Relaxed point defects in FeLi2AlO4 (I-4)

Each is one defect in a periodic cell, named by the atoms that it adds and removes. Nearby atoms may have rearranged, and its site needn't be the most stable one. Unless it was free, the lattice is the bulk crystal's, which may come from another functional.

One O vacancy (Al12Fe12Li24O47), relaxed in r2SCAN+U:
95
Lattice="6.6491 6.6491 -4.3108 6.6491 -6.6491 4.3108 8.8655 -17.7309 0" pbc="T T T"
O 14.53 -12.258 -3.192
O 14.519 -7.811 -3.198
O 12.051 -5.471 -3.208
O 10.11 -3.369 -3.207
O 10.091 1.05 -3.202
O 7.636 3.382 -3.213
Al 15.513 -13.317 -2.162
Al 11.08 -8.873 -2.16
Al 15.499 -8.865 -2.169
Li 8.872 -6.636 -2.152
Li 13.28 -6.647 -2.16
Al 11.078 -4.423 -2.163
Li 8.857 -2.222 -2.156
Al 6.649 -0.006 -2.16
Al 11.065 -0.003 -2.163
Li 4.44 2.215 -2.154
Li 8.853 2.213 -2.157
Li 13.282 -11.116 -2.124
O 14.499 -14.343 -1.159
O 10.002 -14.289 -1.116
O 18.885 -14.274 -1.123
O 12.098 -12.341 -1.087
O 16.563 -12.322 -1.134
O 10.02 -9.844 -1.128
O 14.462 -9.841 -1.124
O 7.708 -7.874 -1.119
O 12.131 -7.896 -1.123
O 5.572 -5.399 -1.116
O 10.037 -5.397 -1.116
O 14.445 -5.407 -1.128
O 7.688 -3.446 -1.101
O 12.129 -3.449 -1.124
O 5.59 -0.98 -1.126
O 10.023 -0.985 -1.124
O 3.254 0.97 -1.125
O 7.708 0.959 -1.123
Li 10.974 -15.603 -0.116
Li 15.523 -15.517 -0.021
Li 19.93 -15.521 -0.003
Fe 8.842 -13.294 -0.004
Fe 13.4 -13.27 -0.034
Fe 17.719 -13.295 -0.005
Li 6.635 -11.061 -0.026
Li 11.084 -11.097 -0.001
Li 15.502 -11.091 0.005
Fe 8.868 -8.868 -0.001
Fe 13.293 -8.874 -0.002
Li 6.64 -6.643 -0.005
Li 11.082 -6.649 -0.007
Li 15.491 -6.648 -0.005
Fe 4.409 -4.416 0.004
Fe 8.861 -4.43 -0.001
Fe 13.287 -4.43 -0.001
Li 2.205 -2.21 -0.008
Li 6.645 -2.214 0.007
Li 11.068 -2.224 0.007
Fe 4.427 -0.007 -0.01
Fe 8.862 -0.017 0.006
Fe 13.271 -0.015 -0.007
O 12.313 -18.891 1.114
O 16.747 -18.906 1.129
O 9.825 -16.562 1.096
O 14.273 -16.562 1.095
O 18.705 -16.58 1.122
O 16.758 -14.463 1.117
O 9.811 -12.124 1.12
O 7.861 -10.018 1.108
O 12.32 -10.033 1.123
O 5.398 -7.695 1.108
O 9.842 -7.703 1.116
O 14.273 -7.709 1.114
O 7.88 -5.598 1.116
O 12.323 -5.608 1.11
O 5.394 -3.263 1.12
O 9.831 -3.275 1.129
O 14.313 -12.123 1.182
Li 11.07 -17.722 2.134
Al 13.333 -15.472 2.115
Al 8.833 -11.066 2.149
Li 6.631 -8.859 2.149
Li 11.081 -8.87 2.147
Al 8.855 -6.657 2.142
Li 6.624 -4.438 2.139
Al 17.726 -19.955 2.174
Al 13.283 -19.943 2.154
Li 15.517 -17.735 2.152
Li 10.974 -13.175 2.24
Al 13.3 -11.083 2.164
O 12.234 -16.433 3.125
O 14.336 -18.961 3.185
O 9.918 -14.524 3.155
O 9.9 -10.1 3.18
O 7.799 -7.623 3.182
O 5.469 -5.676 3.183
Fe 11.076 -15.502 4.293
